Relaxed structures: amorphous Sn60Mg24Ge16 oxide

A learned potential made each cell by melting and quenching, and DFT then relaxed it at 0 K.

A cell of the glass, with its volume free (Ge6Mg9O65Sn22), relaxed in r2SCAN+rVV10:
102
Lattice="10.8082 0 0 0 10.8082 0 0 0 10.8082" pbc="T T T"
O 0.807 0.242 0.009
O 9.887 2.476 0.003
O 3.87 4.768 0.072
O 7.726 1.318 0.159
Ge 1.047 6.641 0.197
O 8.585 4.665 0.289
Sn 8.681 8.504 0.274
O 1.061 4.899 0.406
Ge 8.313 2.964 0.874
O 5.435 7.437 0.938
Sn 3.748 8.586 0.927
O 2.548 6.876 1.142
O 10.498 7.292 1.106
O 9.3 10.217 1.158
O 6.726 3.738 1.523
Sn 2.69 4.81 1.714
O 5.727 0.832 1.843
O 2.131 9.358 1.795
Sn 5.027 2.76 1.883
Mg 7.683 5.54 1.875
O 8.049 7.538 1.889
O 2.887 2.654 2.087
Mg 0.243 10.127 2.122
Mg 8.076 0.439 2.318
O 8.662 2.365 2.529
O 4.397 4.689 2.729
O 4.5 8.985 2.822
Sn 6.364 8.05 2.957
O 9.289 5.106 3.065
Sn 10.615 6.537 3.12
O 1.442 5.32 3.171
O 7.037 9.888 3.311
O 6.542 6.098 3.373
O 0.437 8.436 3.542
O 9.552 0.016 3.563
O 1.3 0.196 3.567
Sn 2.617 9.101 3.742
Mg 5.526 0.426 3.939
Sn 2.346 1.96 3.926
O 0.275 2.477 3.902
O 5.23 2.5 3.881
Sn 9.212 3.413 4.228
Sn 5.721 4.494 4.276
O 3.318 7.204 4.521
O 3.578 0.249 4.592
Ge 10.67 0.789 4.695
O 9.002 8.025 4.85
O 7.431 3.878 5.026
Mg 2.191 5.512 5.035
Mg 8.252 10.192 4.952
O 0.346 6.518 5.147
O 6.169 8.041 5.122
O 2.854 3.447 5.199
Ge 10.793 8.403 5.407
O 9.213 1.665 5.528
O 6.56 0.389 5.598
O 1.813 9.051 5.611
O 1.37 1.299 5.891
O 10.347 10.14 5.866
O 5.181 5.405 6.013
O 9.984 4.071 6.065
Sn 4.524 7.396 6.131
Sn 7.708 7.531 6.317
Sn 2.678 10.633 6.493
O 4.31 9.469 6.727
O 1.624 4.981 6.938
Sn 10.587 5.784 7.045
O 7.983 9.396 6.978
Sn 2.144 3.051 7.083
O 8.445 5.996 7.21
O 10.562 7.875 7.156
Sn 6.147 10.218 7.204
Sn 9.394 2.547 7.342
O 3.015 7.037 7.349
Mg 5.88 4.259 7.527
O 6.009 7.832 7.703
Mg 9.778 9.693 7.739
O 3.017 1.256 7.879
O 4.004 3.689 8.072
O 0.463 2.64 8.157
O 7.777 3.453 8.164
O 9.301 0.789 8.298
O 2.007 9.755 8.373
Ge 2.526 8.064 8.615
O 5.806 0.602 8.668
O 10.222 5.09 8.912
O 6.154 5.422 9.131
Sn 8.217 5.181 9.186
O 1.159 7.338 9.436
O 9.665 9.383 9.611
Sn 5.944 7.375 9.737
O 3.921 8.032 9.725
Sn 2.394 0.584 9.75
Ge 3.851 3.435 9.796
O 7.981 7.093 9.848
Mg 0.412 3.59 9.925
O 2.288 2.608 10.042
Sn 9.675 0.542 10.259
O 6.753 9.338 10.454
Sn 5.891 0.404 10.63
O 4.96 2.324 10.62
O 3.909 10.487 10.74

A cell of the glass, with its volume free (Ge6Mg9O65Sn22), relaxed in r2SCAN+rVV10:
102
Lattice="10.899 0 0 0 10.899 0 0 0 10.899" pbc="T T T"
O 9.177 0.388 0.07
O 9.549 6.172 0.089
Ge 6.33 3.038 0.189
O 3.354 7.465 0.444
Sn 0.34 3.307 0.535
Ge 10.249 7.727 0.485
O 6.661 9.4 0.737
O 3.951 10.104 0.7
O 0.68 10.115 0.802
O 4.728 2.319 1.065
Sn 2.328 5.988 1.228
O 6.957 6.669 1.2
O 1.436 1.969 1.484
Mg 8.445 5.283 1.459
O 6.802 4.044 1.569
O 0.802 7.325 1.675
Sn 8.392 10.307 1.718
Mg 3.015 3.217 1.849
O 7.248 1.221 1.937
O 9.621 3.507 1.903
O 9.512 8.603 1.934
O 1.075 4.563 2.051
O 3.758 5.051 2.115
Mg 5.572 5.621 2.158
Sn 5.202 9.299 2.174
Mg 0.853 0.361 2.493
O 9.691 0.579 2.816
Sn 5.38 1.615 2.867
O 9.565 6.064 2.933
Sn 8.552 2.251 3.114
O 4.758 7.619 3.078
O 7.199 9.77 3.238
O 4.661 10.759 3.344
Sn 10.629 7.74 3.491
O 3.711 2.474 3.574
O 0.833 9.449 3.62
Sn 10.734 4.61 3.659
O 6.684 2.544 4.097
O 5.696 5.235 4.079
O 1.18 1.038 4.383
O 9.512 3.247 4.585
O 0.728 6.279 4.553
O 1.449 3.832 4.885
O 7.048 7.707 4.906
Sn 5.209 6.976 4.96
O 9.693 8.652 5.064
Sn 7.812 9.569 5.139
Sn 2.626 2.16 5.229
Sn 0.084 10.455 5.202
O 8.703 5.63 5.417
O 9.098 0.254 5.527
Sn 5.761 3.895 5.5
O 3.463 6.327 5.839
O 6.435 0.068 5.91
O 3.569 0.386 6.103
O 4.084 3.21 6.231
Sn 1.62 5.383 6.169
O 4.668 8.599 6.406
Sn 8.872 4.061 6.571
O 6.03 5.896 6.644
O 7.113 3.062 6.67
Sn 7.998 6.942 6.706
Ge 5.012 10.359 6.687
Mg 7.976 1.247 6.817
O 1.207 9.885 6.773
O 1.454 1.751 7.036
O 10.734 4.764 7.085
O 7.647 8.872 7.063
O 1.584 6.927 7.436
O 9.527 2.424 7.51
Sn 3.585 7.34 7.658
O 2.142 4.21 7.835
Sn 2.677 0.465 7.972
O 9.735 7.541 7.981
O 8.16 5.356 8.109
Sn 0.583 8.514 8.12
Sn 0.408 3.08 8.182
O 4.61 10.651 8.381
O 7.94 0.313 8.495
Mg 6.226 5.58 8.718
O 2.718 8.77 8.74
Mg 8.615 9.346 8.652
O 4.215 5.884 8.785
O 10.438 10.114 8.869
Mg 9.83 5.807 9.06
O 3.446 2.011 9.183
Sn 3.566 3.999 9.217
O 6.572 7.446 9.291
O 10.85 4.293 9.747
O 1.931 10.849 9.746
O 5.525 4.034 9.833
Ge 8.023 1.314 9.879
O 0.125 1.849 9.89
O 0.667 7.945 10.131
Ge 0.117 0.124 10.261
O 8.09 3.013 10.314
Mg 4.47 0.753 10.385
O 6.325 1.299 10.4
O 8.789 8.592 10.483
O 2.406 4.288 10.846
Ge 7.19 7.822 10.839
Sn 2.383 9.088 10.805

A cell of the glass, with its volume free (Ge6Mg8O64Sn22), relaxed in r2SCAN+rVV10:
100
Lattice="10.726 0 0 0 10.726 0 0 0 10.726" pbc="T T T"
O 8.035 2.315 0.244
Sn 7.37 7.7 0.246
Mg 7.865 0.353 0.443
Sn 3.127 8.78 0.612
O 5.332 1.978 0.709
Sn 5.075 5.477 0.705
Sn 1.701 5.666 0.733
O 4.539 10.149 0.667
O 9.724 10.439 0.748
O 1.486 9.92 0.845
O 3.29 4.394 0.908
O 3.417 6.824 0.862
O 0.228 4.441 1.207
Ge 10.568 8.766 1.198
O 7.039 9.38 1.249
O 2.136 1.829 1.461
O 0.951 7.363 1.619
O 6.522 6.547 1.743
O 8.415 4.284 1.761
O 8.985 7.792 1.804
Sn 3.821 2.684 1.91
Sn 7.041 2.777 1.971
Sn 0.868 0.6 2.329
O 7.251 0.802 2.317
O 5.478 4.011 2.278
Sn 5.56 10.276 2.385
O 10.254 2.084 2.683
Sn 8.242 6.035 2.652
O 3.74 9.074 2.826
O 10.681 9.501 2.872
Mg 8.418 9.828 3.134
O 4.638 1.218 3.165
Mg 0.208 4.035 3.202
O 1.665 5.419 3.35
Mg 0.607 7.144 3.598
O 9.83 5.679 3.791
O 4.351 6.053 3.822
O 3.166 3.241 3.851
O 2.057 0.389 3.991
O 7.809 2.842 4.028
O 6.514 9.476 3.992
Ge 9.377 1.967 4.29
Ge 3.054 4.982 4.315
Ge 2.858 9.55 4.263
O 9.202 0.27 4.476
O 7.441 6.517 4.523
O 1.932 8.179 4.879
Sn 3.906 1.613 5.007
O 10.6 3.043 5.023
O 10.107 7.871 5.157
Sn 5.632 6.138 5.344
O 5.465 4.085 5.455
O 3.904 10.286 5.497
O 5.84 1.181 5.727
Sn 9.131 6.201 5.734
Sn 5.893 9.76 5.895
Sn 6.986 2.862 5.981
O 4.939 7.918 6.033
O 2.988 5.244 6.062
Ge 0.676 8.565 6.171
O 8.278 4.465 6.335
Mg 9.468 0.075 6.409
O 0.567 10.216 6.414
O 8.787 1.938 6.473
O 0.078 5.297 6.496
O 3.24 2.516 6.554
O 7.769 9.846 6.642
Sn 10.033 3.467 7.04
Mg 4.473 4.29 7.333
O 5.872 5.933 7.397
O 8.642 6.799 7.574
O 0.867 7.538 7.597
Sn 1.693 5.537 7.693
O 6.386 3.258 7.863
O 1.157 3.474 7.939
O 5.813 9.267 8.01
Sn 4.754 7.478 8.252
O 9.319 0.043 8.422
Sn 2.597 2.034 8.403
Ge 7.639 9.998 8.425
Mg 7.42 5.062 8.532
O 3.43 6.012 8.466
O 4.38 1.108 8.669
O 1.74 0.32 8.756
O 9.196 4.041 8.833
Sn 9.917 7.125 9.047
O 3.756 3.52 9.074
O 3.543 8.748 9.356
O 8.194 8.658 9.428
O 6.788 0.403 9.505
Sn 5.563 2.513 9.511
Mg 4.883 10.246 9.47
O 0.804 5.849 9.586
Sn 0.081 0.096 9.74
O 5.676 7.067 10.067
O 0.055 8.591 10.083
O 6.185 4.394 10.176
O 0.131 2.014 10.257
O 8.593 6.209 10.281
Sn 9.634 3.494 10.714

A cell of the glass, with its volume free (Ge6Mg9O65Sn22), relaxed in r2SCAN+rVV10:
102
Lattice="10.7875 0 0 0 10.7875 0 0 0 10.7875" pbc="T T T"
O 9.723 2.283 0.133
Sn 10.634 5.908 0.091
Ge 7.628 0.608 0.282
O 9.139 10.465 0.365
Mg 3.094 1.587 0.521
O 7.699 4.404 0.54
O 3.733 3.554 0.615
O 6.762 7.475 0.608
O 6.623 9.967 0.649
O 1.526 7.186 0.675
Sn 8.348 8.624 0.937
Mg 10.692 0.687 1.162
Sn 6.388 5.68 1.31
Sn 4.729 9.423 1.291
O 7.185 1.843 1.401
O 9.645 7.099 1.432
O 4.292 0.492 1.726
Sn 8.865 3.118 1.715
O 1.576 1.473 1.839
O 4.46 6.076 1.752
O 10.164 4.676 1.885
Ge 1.316 8.182 2.095
O 0.337 9.638 2.206
Ge 3.842 4.274 2.253
O 2.999 8.569 2.433
O 5.659 4.04 2.519
Mg 5.568 1.777 2.557
O 9.604 1.43 2.72
O 8.433 9.132 2.831
O 7.489 5.921 3.029
O 5.454 8.497 2.986
O 3.794 2.679 3.178
O 2.74 5.265 3.258
Sn 9.56 6.006 3.297
Sn 4.039 7.088 3.479
O 0.592 7.322 3.469
Sn 2.322 1.407 3.599
O 7.982 3.28 3.562
O 6.451 0.505 3.949
Sn 10.104 9.092 4.02
Mg 6.943 9.28 4.047
Sn 8.289 1.336 4.237
Sn 6.538 4.584 4.338
Mg 1.453 4.587 4.505
O 3.32 0.092 4.618
O 10.345 4.66 4.584
O 9.188 7.396 4.713
O 5.019 5.896 4.866
O 1.642 2.65 5.048
O 0.786 9.934 5.141
O 8.951 10.373 5.066
O 3.211 7.691 5.216
O 6.033 2.901 5.266
Mg 5.071 0.819 5.438
O 7.847 5.178 5.691
O 9.403 2.008 5.751
O 6.956 8.279 5.818
Sn 2.581 9.535 6.015
Sn 9.458 3.893 6.319
O 2.119 5.121 6.343
Mg 10.436 0.391 6.354
O 4.585 9.92 6.459
Sn 8.464 6.914 6.605
Sn 3.823 6.234 6.691
O 6.744 0.908 6.824
O 4.075 1.959 6.757
Sn 2.37 3.009 6.923
O 10.06 8.184 7.02
Ge 5.794 8.823 7.001
O 9.956 5.611 7.103
O 1.695 0.275 7.311
Sn 5.891 2.835 7.26
Mg 0.775 6.6 7.268
O 4.676 4.561 7.396
O 2.251 8.081 7.489
O 0.317 3.014 7.56
O 7.898 3.424 7.685
O 4.99 7.483 7.75
O 9.418 10.657 8.029
Ge 7.656 0.129 8.091
O 7.42 6.412 8.292
O 6.788 9.363 8.372
Sn 10.235 8.892 8.842
O 2.644 3.108 8.883
O 3.104 6.011 8.859
Ge 2.059 0.269 9.054
O 5.807 3.196 9.239
O 0.494 7.05 9.212
Sn 7.525 4.617 9.28
O 7.351 1.146 9.453
Sn 4.108 4.364 9.519
Mg 6.06 7.468 9.506
Sn 0.255 3.141 9.611
O 9.57 4.711 9.6
Sn 2.455 7.736 9.624
O 1.242 9.51 9.636
O 3.571 0.333 9.822
O 8.837 8.099 9.875
O 1.016 1.296 10.027
O 5.68 5.562 10.118
O 4.216 8.348 10.437
O 1.231 4.523 10.619

A cell of the glass, with its volume free (Ge5Mg9O63Sn22), relaxed in r2SCAN+rVV10:
99
Lattice="10.724 0 0 0 10.724 0 0 0 10.724" pbc="T T T"
O 7.256 0.233 0.049
Sn 3.713 0.623 0.205
Sn 0.191 2.181 0.337
O 8.856 2.687 0.266
O 7.304 5.667 0.305
O 2.196 2.088 0.371
Ge 1.09 5.601 0.484
Sn 6.882 2.197 0.709
O 7.085 8.316 0.674
Sn 0.666 9.163 0.651
O 1.712 7.351 0.754
O 4.905 2.133 0.88
Sn 8.649 7.032 0.899
Mg 5.626 6.199 1.173
O 9.509 8.789 1.266
Mg 3.381 3.436 1.388
O 0.063 4.087 1.363
O 4.446 7.645 1.661
Sn 7.751 9.942 1.825
Mg 8.849 4.158 1.853
O 2.141 5.059 1.865
O 7.026 3.654 2.105
O 4.61 4.861 2.082
O 3.566 0.229 2.17
O 0.162 1.418 2.234
O 7.719 1.198 2.371
O 8.949 6.031 2.572
O 1.075 9.578 2.603
O 5.929 9.855 2.672
O 2.459 2.692 3.14
Sn 1.894 0.635 3.162
Mg 3.195 6.072 3.21
O 6.482 7.079 3.242
Ge 5.19 8.328 3.211
Sn 0.839 3.996 3.383
Sn 5.695 4.079 3.525
O 8.88 9.973 3.528
Sn 9.347 1.221 3.579
O 9.589 3.32 3.64
Mg 4.884 0.453 3.755
O 3.586 7.868 3.901
O 4.995 2.353 4.197
Mg 10.639 9.291 4.174
O 1.335 5.785 4.264
Sn 8.184 6.584 4.387
O 4.132 4.882 4.642
O 3.077 0.09 4.718
O 0.339 0.512 4.709
O 7.176 4.736 4.689
O 9.924 7.663 4.734
O 5.32 9.315 5.036
Sn 3.295 3.197 5.23
O 1.287 3.2 5.299
O 9.584 5.364 5.344
O 8.816 1.604 5.475
Sn 8.595 3.651 5.649
Ge 0.355 6.568 5.555
Sn 3.286 8.948 5.56
O 1.443 8.134 5.892
O 7.594 7.341 6.089
Sn 10.58 1.287 6.611
O 4.16 2.092 6.663
O 4.318 7.451 6.67
Sn 6.128 8.403 6.719
O 10.113 3.298 7.034
O 2.756 4.601 7.122
O 7.421 3.144 7.181
O 0.394 6.154 7.349
O 2.964 10.045 7.322
O 0.03 10.145 7.355
Ge 3.154 1.026 7.659
O 1.568 1.855 7.662
O 6.161 10.083 7.741
O 5.297 4.811 7.904
Mg 1.477 8.802 7.883
Mg 5.587 2.789 7.958
Sn 1.026 4.192 7.971
Sn 3.735 6.062 8.129
O 9.227 1.136 8.336
O 8.558 5.243 8.587
O 6.418 7.518 8.613
Mg 9.819 6.926 8.709
Sn 8.68 3.114 8.827
O 2.743 7.627 8.816
Ge 9.855 10.204 8.935
O 8.551 9.006 8.991
O 4.124 1.373 9.072
Sn 6.66 5.565 9.123
O 10.661 3.329 9.421
O 0.191 8.646 9.384
O 6.721 3.201 9.623
Sn 6.653 9.399 9.559
O 1.886 5.058 9.696
O 4.632 6.252 10.077
O 4.828 9.612 10.359
O 10.534 0.214 10.489
O 10.187 6.245 10.603
Sn 3.543 8.034 10.625
O 2.39 9.805 10.589

A cell of the glass, with its volume free (Ge6Mg9O65Sn22), relaxed in r2SCAN+rVV10:
102
Lattice="10.7608 0 0 0 10.7608 0 0 0 10.7608" pbc="T T T"
O 3.518 5.54 0.046
O 8.068 0.443 0.154
O 0.127 0.869 0.201
Sn 3.919 3.504 0.228
O 6.55 6.322 0.237
O 8.014 3.287 0.354
Sn 4.741 7.184 0.446
O 10.032 9.375 0.458
O 5.039 1.906 0.97
O 0.734 6.899 1.029
Mg 4.564 10.619 1.055
O 5.974 8.846 1.19
O 2.38 10.219 1.231
O 2.203 3.147 1.419
Sn 9.468 0.123 1.718
O 8.975 7.446 1.952
O 10.481 4.519 2.052
Sn 7.04 6.974 2.112
Sn 8.65 3.763 2.18
O 4.44 4.04 2.26
O 4.956 6.808 2.393
O 9.712 1.928 2.641
O 5.297 0.292 2.847
Sn 0.499 6.149 2.84
Sn 5.361 2.293 2.904
O 7.436 5.204 2.864
Ge 1.832 9.707 2.854
Ge 2.73 3.736 3.006
O 0.081 9.889 3.01
O 8.235 10.082 3.06
O 2.429 5.496 3.223
O 2.155 7.992 3.154
O 7.207 2.685 3.34
Sn 3.76 6.975 3.942
Mg 9.413 8.588 3.889
Sn 6.421 9.862 3.891
O 2.837 10.596 3.952
O 3.708 2.572 4.102
O 7.205 7.949 4.079
O 1.372 3.434 4.281
Sn 10.266 2.4 4.545
O 9.303 4.061 4.518
O 10.545 6.908 4.51
O 4.735 8.736 4.623
Mg 7.289 4.256 4.662
O 5.231 5.977 4.949
O 0.899 1.08 5.073
O 6.346 0.133 5.536
Ge 6.55 6.98 5.527
O 7.752 5.802 5.687
O 2.86 6.955 5.728
Sn 3.356 9.812 5.712
Sn 2.481 2.482 5.763
O 9.356 9.442 5.756
Mg 9.591 5.616 5.962
O 9.258 1.418 6.102
O 6.716 3.163 6.143
O 1.468 9.29 6.243
Mg 0.937 7.381 6.337
Sn 0.01 10.691 6.424
O 3.663 3.928 6.638
O 3.193 0.855 6.657
Sn 7.273 1.309 6.815
O 1.401 5.317 6.937
Ge 3.211 5.718 6.992
O 6.774 7.921 7.004
O 1.127 2.553 7.225
O 9.941 7.201 7.188
O 4.322 9.415 7.408
O 9.738 4.409 7.526
Sn 8.626 8.606 7.487
O 5.45 1.763 7.742
Sn 5.609 3.879 7.688
O 4.832 5.786 7.757
Ge 0.612 4.029 8.003
O 7.976 10.49 8.114
O 2.656 7.086 8.262
O 7.182 4.989 8.383
O 10.685 10.58 8.451
Sn 3.949 0.825 8.619
O 7.86 2.225 8.686
Mg 6.546 6.738 8.817
Ge 3.635 8.524 8.786
O 2.617 10.061 9.096
Sn 8.671 4.139 9.314
Sn 9.335 0.993 9.389
O 10.314 2.82 9.42
O 5.254 8.092 9.413
O 8.112 8.114 9.448
O 1.455 4.513 9.52
O 0.529 7.983 9.544
O 5.376 3.501 9.669
O 2.887 2.11 9.778
O 5.276 0.098 9.95
Sn 1.771 6.415 10.111
Mg 6.769 9.558 10.107
O 9.633 5.605 10.201
Mg 6.554 1.952 10.367
Sn 1.077 9.829 10.37
O 3.021 8.073 10.587
Mg 1.074 2.646 10.663
Sn 9.618 7.458 10.75
